Relaxed structures: amorphous Cu74Y26

A learned potential made each cell by melting and quenching, and DFT then relaxed it at 0 K.

A cell of the glass, with its volume free (Cu74Y26), relaxed in r2SCAN:
100
Lattice="11.7974 0 0 0 11.7974 0 0 0 11.7974" pbc="T T T"
Cu 0.566 3.878 0.042
Y 10.616 11.2 0.105
Cu 2.632 5.334 0.171
Cu 5.735 8.64 0.282
Y 11.731 6.599 0.417
Cu 8.226 9.336 0.387
Y 6.689 11.471 0.445
Cu 6.698 2.56 0.746
Y 9.47 3.723 0.7
Cu 4.902 4.406 0.654
Cu 0.055 1.732 0.776
Cu 6.489 6.414 0.911
Y 3.512 10.714 0.928
Cu 0.945 9.284 0.976
Cu 10.209 8.61 1.362
Cu 8.63 1.314 1.739
Y 2.581 2.687 1.725
Y 3.707 7.329 1.818
Cu 8.841 6.489 1.905
Cu 1.185 11.632 1.979
Cu 5.046 1.281 2.19
Cu 1.547 5.452 2.412
Cu 11.694 3.613 2.504
Cu 8.972 10.738 2.482
Cu 0.679 7.8 2.931
Y 7.008 8.612 2.885
Y 6.602 4.428 2.971
Cu 11.38 9.963 3.011
Cu 3.834 4.828 3.237
Cu 5.277 10.841 3.199
Y 10.939 1.027 3.355
Cu 2.321 9.579 3.375
Cu 3.111 0.228 3.536
Cu 9.314 3.227 3.488
Cu 9.815 8.214 3.701
Y 7.109 1.177 4.135
Cu 4.317 2.5 4.077
Y 10.859 5.738 4.112
Cu 1.751 3.818 4.209
Cu 5.281 6.666 4.3
Cu 7.987 6.476 4.375
Cu 4.503 9.027 4.599
Cu 0.961 11.134 4.592
Y 2.416 6.813 4.975
Cu 11.441 3.128 5.113
Cu 6.712 10.403 5.28
Cu 4.721 0.053 5.422
Cu 8.533 4.328 5.41
Cu 0.068 8.574 5.389
Y 9.613 10.495 5.413
Cu 3.703 4.183 5.642
Cu 9.294 1.924 5.704
Cu 6.647 8.082 5.807
Cu 2.74 10.055 5.908
Y 2.316 1.496 6.034
Cu 11.377 0.892 6.175
Cu 5.375 2.417 6.293
Cu 1.351 4.216 6.607
Y 6.114 5.218 6.621
Cu 0.221 6.409 6.829
Y 9.181 7.304 6.829
Cu 4.449 7.566 6.764
Cu 0.516 10.633 6.888
Cu 6.867 0.496 6.964
Cu 7.691 2.869 7.255
Y 10.337 4.117 7.548
Cu 3.182 5.72 7.524
Cu 7.942 9.846 7.658
Y 5.144 10.02 7.652
Cu 4.366 0.922 7.871
Cu 3.521 3.352 8.038
Cu 0.437 2.132 8.089
Cu 10.55 9.426 8.139
Y 1.717 8.389 8.233
Cu 6.726 7.571 8.255
Cu 2.555 11.11 8.316
Y 9.468 0.666 8.361
Cu 7.748 5.256 8.808
Cu 11.063 6.929 9.027
Cu 0.117 11.331 9.16
Y 1.365 4.9 9.408
Cu 7.023 11.625 9.388
Y 6 2.564 9.488
Cu 8.709 3.283 9.662
Cu 8.961 10.036 9.906
Y 4.793 6.447 10.039
Cu 6.604 9.306 10.006
Cu 4.561 11.614 10.056
Y 2.009 1.333 10.242
Cu 10.4 4.957 10.245
Cu 10.99 2.344 10.265
Cu 4.051 9.25 10.301
Cu 3.605 3.649 10.539
Cu 11.336 8.897 10.48
Y 8.551 7.168 10.634
Cu 1.719 10.148 10.557
Cu 8.524 1.352 11.021
Cu 2.235 7.774 11.07
Cu 7.088 4.616 11.194
Cu 4.516 1.652 11.715

A cell of the glass, with its volume free (Cu74Y26), relaxed in r2SCAN:
100
Lattice="11.7749 0 0 0 11.7749 0 0 0 11.7749" pbc="T T T"
Cu 2.082 3.095 0.025
Cu 1.775 7.028 0.017
Cu 4.226 7.167 0.448
Cu 7.629 1.807 0.461
Y 1.863 9.706 0.701
Y 7.621 6.758 0.839
Cu 5.36 5.077 0.903
Cu 11.428 6.016 1.086
Cu 10.691 10.411 1.311
Cu 3.516 0.14 1.444
Cu 9.89 0.975 1.4
Y 9.652 3.862 1.435
Y 5.333 9.536 1.518
Cu 8.001 11.014 1.625
Cu 5.838 0.604 1.793
Cu 5.788 3 1.815
Cu 0.616 3.485 1.844
Cu 9.338 8.637 2.009
Cu 3.233 2.515 2.23
Y 2.657 5.389 2.234
Y 0.859 0.715 2.294
Cu 7.153 4.721 2.779
Cu 5.357 6.71 2.795
Cu 3.239 8.043 2.757
Cu 9.341 6.367 3.113
Y 0.11 7.927 3.146
Y 7.769 1.704 3.354
Cu 11.479 5.064 3.408
Cu 7.434 8.726 3.375
Cu 2.994 10.414 3.444
Cu 4.41 0.7 3.777
Cu 10.555 2.133 3.789
Cu 6.416 10.937 3.82
Y 9.84 10.847 3.94
Cu 9.091 4.163 4.253
Y 4.906 3.478 4.423
Cu 5.132 8.738 4.364
Y 1.313 3.113 4.714
Cu 0.793 10.453 4.713
Cu 9.428 8.138 4.853
Cu 2.262 0.535 4.979
Cu 4.115 6.197 4.989
Cu 1.534 5.848 5.109
Y 7.08 6.421 5.092
Y 2.509 8.37 5.526
Cu 6.478 0.893 5.595
Cu 11.58 0.721 5.719
Cu 8.922 1.039 5.845
Cu 7.581 3.312 5.984
Y 10.613 5.685 6.022
Cu 10.44 2.898 6.235
Y 7.489 9.779 6.225
Cu 3.148 4.392 6.522
Y 4.314 11.102 6.48
Cu 4.973 8.253 6.773
Cu 5.489 5.08 6.901
Cu 2.476 1.935 7
Y 11.293 8.992 6.992
Cu 1.497 11.165 7.123
Cu 8.76 7.498 7.306
Cu 0.958 4.041 7.432
Cu 0.994 6.544 7.521
Y 5.217 2.411 7.605
Cu 9.914 11.471 7.563
Cu 7.427 0.282 7.819
Cu 9.015 2.106 8.093
Cu 6.481 7.005 8.069
Cu 2.987 9.221 8.162
Cu 10.549 4.021 8.457
Y 7.925 4.784 8.602
Y 3.567 6.362 8.6
Y 0.231 1.498 8.766
Cu 10.516 6.629 8.796
Cu 9.023 9.493 8.856
Cu 3.157 0.655 8.954
Cu 2.82 3.328 9.198
Cu 5.57 0.23 9.257
Cu 11.273 10.434 9.301
Cu 1.155 8.033 9.444
Y 6.006 9.28 9.549
Cu 5.313 4.28 9.619
Cu 7.134 2.166 9.748
Cu 1.781 10.557 9.718
Cu 8.233 7.424 9.842
Y 8.978 0.053 10.445
Y 0.576 5.005 10.355
Cu 9.447 2.954 10.46
Cu 5.878 6.442 10.466
Cu 3.369 8.56 10.491
Cu 9.565 5.469 10.82
Cu 3.993 10.961 10.879
Cu 3.475 5 11.108
Cu 2.088 0.775 11.24
Y 4.656 2.108 11.242
Y 10.69 8.255 11.178
Cu 11.709 11.571 11.329
Cu 7.251 4.099 11.385
Cu 6.409 11.436 11.451
Cu 11.542 2.214 11.616
Cu 8.032 9.373 11.591

A cell of the glass, with its volume free (Cu74Y26), relaxed in r2SCAN:
100
Lattice="11.7896 0 0 0 11.7896 0 0 0 11.7896" pbc="T T T"
Y 9.998 11.528 0.013
Cu 3.541 11.358 0.206
Cu 4.83 4.143 0.399
Y 5.503 8.568 0.411
Y 2.351 2.594 0.606
Y 9.896 4.688 0.714
Cu 7.113 6.167 0.727
Y 5.961 1.066 0.924
Cu 0.957 0.135 1.036
Cu 0.801 5.507 1.001
Cu 8.715 2.059 1.108
Cu 11.237 2.274 1.302
Cu 7.134 3.864 1.427
Cu 3.021 7.203 1.464
Y 9.383 8.042 1.521
Cu 0.434 7.739 1.623
Cu 7.592 10.339 1.798
Cu 2.907 4.86 1.934
Cu 11.414 10.071 2.056
Y 2.364 9.718 2.326
Cu 5.139 10.553 2.392
Cu 3.321 0.563 2.494
Cu 10.424 0.519 2.714
Cu 4.398 2.874 2.676
Cu 6.978 7.984 2.813
Cu 0.507 3.986 2.932
Y 5.346 5.626 2.933
Cu 8.241 5.658 2.885
Cu 7.99 0.684 3.052
Cu 1.091 1.584 3.087
Cu 10.97 6.046 3.109
Cu 6.754 2.819 3.446
Cu 9.511 10.071 3.504
Cu 4.553 8.322 3.631
Cu 5.528 0.776 3.841
Y 9.707 3.187 3.891
Cu 11.617 8.524 4.001
Cu 2.582 3.731 4.077
Y 1.947 6.537 4.219
Y 6.91 10.171 4.649
Cu 4.049 10.612 4.623
Y 0.235 11.305 4.822
Cu 9.216 0.136 5.018
Cu 4.921 3.546 5.023
Cu 7.169 4.715 5.095
Y 9.247 7.059 5.091
Cu 6.446 7.238 5.087
Cu 2.176 9.163 5.149
Y 3.188 1.292 5.24
Cu 0.566 2.702 5.278
Cu 11.503 5.064 5.556
Cu 4.682 5.809 5.927
Y 7.158 1.885 6.047
Cu 9.727 9.736 5.997
Cu 9.138 4.06 6.55
Cu 10.275 1.442 6.608
Y 4.6 8.649 6.704
Cu 5.191 11.625 6.717
Cu 7.47 8.657 6.906
Y 2.694 4.122 7.045
Y 0.214 8.312 6.987
Cu 2.561 10.849 6.999
Cu 1.191 1.26 7.281
Cu 5.508 3.733 7.437
Cu 2.668 6.932 7.381
Cu 11.467 11.102 7.476
Cu 10.372 6.005 7.593
Y 7.341 5.962 7.738
Cu 3.641 1.37 8.076
Y 11.333 3.353 8.164
Y 8.445 10.965 8.204
Cu 9.361 8.129 8.284
Cu 8.606 2.432 8.433
Cu 4.603 5.852 8.401
Cu 0.867 5.846 8.507
Cu 6.063 1.635 8.626
Cu 10.564 0.769 9.122
Cu 1.839 8.51 9.216
Cu 6.782 8.486 9.359
Cu 2.037 2.668 9.462
Cu 4.259 8.066 9.49
Cu 11.021 9.86 9.493
Y 5.09 10.893 9.488
Cu 4.313 3.692 9.601
Cu 9.54 4.84 9.586
Y 1.651 11.486 9.72
Cu 7.766 1.008 10.342
Y 7.016 3.784 10.416
Cu 5.798 6.308 10.429
Cu 4.184 1.544 10.516
Cu 8.311 6.715 10.509
Y 11.274 7.19 10.504
Cu 8.942 9.032 10.531
Cu 9.698 2.55 10.669
Cu 0.367 4.323 10.653
Y 2.817 5.878 10.702
Cu 0.174 1.831 10.834
Cu 7.294 10.582 11.179
Cu 2.88 8.999 11.317
Cu 0.531 9.59 11.648

A cell of the glass, with its volume free (Cu74Y26), relaxed in r2SCAN:
100
Lattice="11.8122 0 0 0 11.8122 0 0 0 11.8122" pbc="T T T"
Y 4.015 3.607 0.1
Cu 10.062 4.938 0.086
Cu 11.479 8.801 0.17
Y 7.779 0.12 0.286
Cu 1.185 10.849 0.258
Cu 7.684 6.964 0.395
Cu 9.284 2.625 0.461
Cu 2.929 6.22 0.487
Cu 9.187 9.306 0.989
Cu 3.826 8.418 1.066
Cu 5.302 6.217 1.251
Cu 10.486 0.84 1.559
Cu 5.866 1.928 1.621
Y 7.482 4.398 1.614
Cu 1.139 1.138 1.723
Cu 1.397 7.834 1.677
Cu 1.043 5.224 1.779
Y 3.623 11.353 1.756
Y 10.378 6.862 2.028
Y 6.426 9.033 2.063
Cu 2.358 3.281 2.537
Cu 8.454 1.794 2.817
Cu 4.787 4.009 2.772
Y 11.657 10.336 2.788
Cu 8.845 11.161 2.886
Y 10.929 3.417 3.046
Cu 7.729 6.887 2.98
Cu 6.409 0.157 3.122
Cu 9.102 8.85 3.417
Cu 3.55 9.03 3.417
Cu 4.33 1.703 3.492
Y 3.232 6.209 3.493
Cu 0.222 6.062 4.018
Cu 6.073 5.653 4.075
Cu 1.293 8.197 4.149
Cu 10.428 0.795 4.27
Cu 8.749 5.09 4.28
Y 1.774 1.384 4.498
Cu 7.32 10.035 4.489
Cu 5.514 8.089 4.656
Cu 2.09 10.396 4.683
Y 6.449 2.874 4.827
Cu 1.324 4.201 4.853
Cu 10.742 7.866 4.936
Cu 8.052 0.461 5.035
Cu 3.692 3.688 5.005
Cu 9.223 2.806 5.215
Cu 9.852 10.243 5.288
Y 4.87 10.952 5.375
Y 8.046 7.615 5.886
Cu 3.347 8.412 5.903
Cu 0.16 11.581 5.912
Cu 11.536 2.5 6.013
Cu 1.63 6.561 6.02
Cu 4.038 1.703 6.508
Y 10.687 5.193 6.517
Cu 7.778 4.828 6.562
Y 5.018 5.891 6.67
Cu 7.662 10.396 6.845
Cu 2.474 11.347 6.85
Y 0.691 9.058 6.932
Cu 6.509 0.819 6.957
Cu 5.503 8.663 7.194
Cu 7.977 2.611 7.274
Y 9.764 0.57 7.353
Cu 1.556 1.65 7.372
Y 2.021 4.389 7.609
Cu 9.783 9.311 7.599
Cu 3.001 7.236 8.13
Cu 3.413 9.677 8.296
Cu 7.2 6.149 8.566
Cu 0.584 6.85 8.611
Cu 7.556 8.618 8.579
Cu 3.548 0.637 8.73
Cu 11.515 2.692 8.65
Y 5.478 2.902 8.709
Y 5.916 10.894 9.048
Cu 7.721 1.185 9.352
Cu 4.187 5.261 9.407
Y 0.794 0.07 9.469
Cu 2.462 2.669 9.621
Y 8.814 3.869 9.568
Cu 11.391 4.978 9.569
Cu 11.242 9.489 9.556
Cu 8.957 10.649 9.553
Y 9.635 7.308 10.088
Cu 10.028 1.227 10.306
Cu 1.998 5.201 10.29
Y 5.333 7.628 10.313
Y 1.992 8.409 10.599
Cu 3.354 10.821 10.557
Cu 6.429 5.101 10.772
Cu 7.549 9.234 11.02
Cu 5.044 0.916 11.093
Cu 6.798 2.636 11.255
Cu 2.544 1.106 11.463
Cu 0.28 6.338 11.548
Cu 10.55 10.968 11.518
Y 0.318 3.055 11.571
Cu 5.333 10.167 11.671

A cell of the glass, with its volume free (Cu74Y26), relaxed in r2SCAN:
100
Lattice="11.7932 0 0 0 11.7932 0 0 0 11.7932" pbc="T T T"
Cu 10.904 1.438 0.022
Cu 8.078 7.004 0.04
Y 2.617 5.937 0.301
Cu 4.065 8.293 0.506
Cu 9.619 5.196 0.559
Cu 0.004 6.679 0.66
Cu 2.756 10.34 0.697
Cu 8.12 0.484 0.81
Y 5.538 10.963 1.026
Cu 4.559 1.942 1.117
Cu 9.116 2.836 1.134
Y 8.785 9.593 1.218
Cu 11.437 11.068 1.288
Cu 5.183 4.424 1.415
Cu 2.785 3.497 1.497
Y 11.746 3.711 1.653
Cu 7.682 4.956 2.08
Y 2.05 0.802 2.174
Y 6.081 7.253 2.281
Y 1.073 8.919 2.373
Y 6.782 2.196 2.708
Y 10.019 6.815 2.744
Cu 3.375 7.315 2.743
Cu 1.2 5.966 2.862
Cu 3.992 9.594 2.853
Y 9.8 0.62 3.127
Cu 3.637 5.071 3.198
Cu 4.086 2.661 3.404
Cu 9.249 3.796 3.443
Cu 4.617 0.225 3.524
Cu 7.084 11.031 3.497
Cu 5.945 4.708 3.866
Cu 8.04 8.641 3.884
Cu 10.376 9.616 3.926
Cu 1.832 3.649 3.95
Cu 0.451 11.266 4.005
Cu 0.072 2.071 4.331
Cu 8.051 5.882 4.569
Cu 5.692 9.132 4.619
Cu 2.81 10.665 4.611
Cu 0.381 7.34 4.773
Cu 2.648 8.266 4.762
Cu 7.702 1.097 5.144
Cu 2.247 5.806 5.094
Cu 5.306 1.799 5.341
Y 11.185 4.752 5.275
Cu 9.654 2.407 5.404
Cu 4.071 3.97 5.461
Cu 9.881 7.668 5.459
Y 2.417 1.381 5.733
Cu 5.23 11.192 5.719
Y 4.869 6.688 5.843
Cu 10.824 0.258 5.854
Cu 7.508 7.645 6.148
Y 8.341 10.368 6.133
Y 7.106 3.797 6.381
Y 0.391 9.607 6.366
Cu 3.614 9.436 6.604
Cu 0.065 2.43 6.873
Cu 9.158 5.92 7.048
Cu 2.166 7.401 7.026
Cu 6.61 0.759 7.227
Cu 11.577 6.751 7.321
Cu 5.905 9.238 7.327
Cu 4.517 2.696 7.576
Y 2.109 4.531 7.68
Cu 9.651 8.293 7.823
Cu 0.502 0.209 7.869
Y 9.479 1.479 8.104
Cu 10.892 4.283 8.15
Y 4.161 11.678 8.333
Cu 10.217 10.589 8.518
Cu 5.551 4.827 8.601
Cu 2.22 9.469 8.629
Cu 2.242 1.817 8.681
Cu 8.523 4.271 8.796
Y 7.299 7.057 8.94
Cu 6.693 2.396 8.994
Y 4.121 7.503 9.243
Cu 11.735 8.803 9.203
Cu 1.394 6.772 9.345
Cu 0.068 2.257 9.464
Y 7.281 10.937 9.651
Y 10.456 6.358 9.985
Cu 9.228 8.918 10.186
Cu 0.843 4.449 10.314
Y 4.03 3.284 10.408
Cu 4.127 9.968 10.49
Y 0.993 11.342 10.507
Cu 10.196 3.526 10.623
Cu 8.581 1.681 10.673
Cu 9.903 11.207 10.943
Cu 1.844 8.559 10.989
Cu 3.603 0.565 11.136
Cu 6.115 1.366 11.142
Y 7.248 4.122 11.205
Cu 6.322 8.623 11.248
Cu 1.595 2.331 11.411
Cu 5.496 6.242 11.364
Cu 11.247 8.949 11.674

A cell of the glass, with its volume free (Cu74Y26), relaxed in r2SCAN:
100
Lattice="11.7618 0 0 0 11.7618 0 0 0 11.7618" pbc="T T T"
Cu 0.017 6.517 0.144
Cu 4.029 4.43 0.241
Cu 2.421 2.556 0.277
Cu 7.289 6.743 0.297
Cu 4.885 1.883 0.415
Y 5.994 10.987 0.587
Cu 3.521 9.737 0.885
Cu 1.188 10.45 0.983
Y 9.855 11.272 0.969
Cu 0.677 0.99 1.113
Cu 11.2 8.747 1.189
Cu 8.124 8.956 1.202
Cu 2.125 5.653 1.35
Cu 9.015 2.582 1.414
Cu 9.595 6.728 1.359
Cu 8.115 4.787 1.547
Y 11.73 3.681 1.608
Cu 5.75 5.383 1.733
Cu 1.921 8.185 1.717
Cu 5.76 8.401 1.756
Cu 3.03 0.449 1.911
Cu 6.556 2.932 1.971
Cu 7.727 0.64 2.42
Y 3.738 3.158 2.727
Cu 10.567 1.443 2.89
Cu 5.395 0.935 3.011
Y 11.758 6.778 3.103
Cu 9.683 9.137 3.103
Cu 7.256 10.104 3.261
Cu 9.494 4.971 3.439
Cu 1.161 1.892 3.542
Y 3.839 6.604 3.463
Y 7.582 7.096 3.453
Y 4.255 10.144 3.612
Y 0.505 10.869 3.737
Cu 1.616 4.561 3.752
Cu 6.098 4.48 4.036
Cu 9.314 11.483 4.092
Y 8.169 2.451 4.44
Cu 11.063 3.512 4.361
Cu 1.866 8.525 4.379
Cu 3.199 0.879 4.556
Cu 6.632 11.737 5.034
Cu 10.966 8.587 5.114
Cu 5.33 2.175 5.188
Cu 10.935 1.315 5.331
Cu 5.997 8.829 5.285
Cu 3.968 4.239 5.376
Cu 1.772 6.275 5.437
Cu 8.026 5.084 5.536
Cu 5.801 6.402 5.652
Cu 3.735 8.178 5.933
Y 8.528 9.595 5.942
Cu 2.812 10.413 5.985
Y 1.394 3.22 6.132
Cu 1.335 0.478 6.169
Y 10.655 5.826 6.197
Cu 11.022 10.815 6.416
Cu 8.923 0.568 6.486
Cu 9.637 3.204 6.733
Cu 3.7 5.983 6.958
Cu 7.909 6.93 7.067
Cu 6.827 1.318 7.197
Y 1.046 8.553 7.15
Cu 6.136 10.55 7.186
Y 6.206 4.068 7.367
Y 4.048 0.838 7.474
Cu 1.425 5.585 7.697
Cu 10.044 8.103 7.773
Cu 3.401 3.785 7.926
Y 5.446 7.892 8.15
Y 10.991 1.271 8.277
Cu 8.843 4.989 8.255
Cu 3.324 9.729 8.424
Cu 1.38 11.225 8.388
Cu 11.395 4.048 8.482
Cu 7.866 8.905 8.571
Cu 10.79 10.149 8.823
Cu 1.826 2.157 8.857
Cu 8.311 2.575 8.894
Cu 2.852 7.18 8.944
Cu 11.497 6.581 9.153
Cu 4.544 5.379 9.412
Y 8.087 11.505 9.379
Cu 7.337 6.393 9.589
Cu 5.375 10.466 9.567
Cu 5.807 1.25 9.818
Cu 3.969 2.863 10.048
Y 1.757 4.831 10.335
Y 1.212 8.827 10.523
Y 9.563 8.161 10.604
Cu 11.712 11.533 10.63
Y 2.928 0.119 10.713
Cu 0.313 2.332 10.783
Y 9.826 4.671 10.837
Cu 6.792 8.786 10.788
Cu 9.745 1.769 10.91
Y 6.547 3.973 10.904
Y 4.338 7.255 11.528
Cu 7.479 1.443 11.744
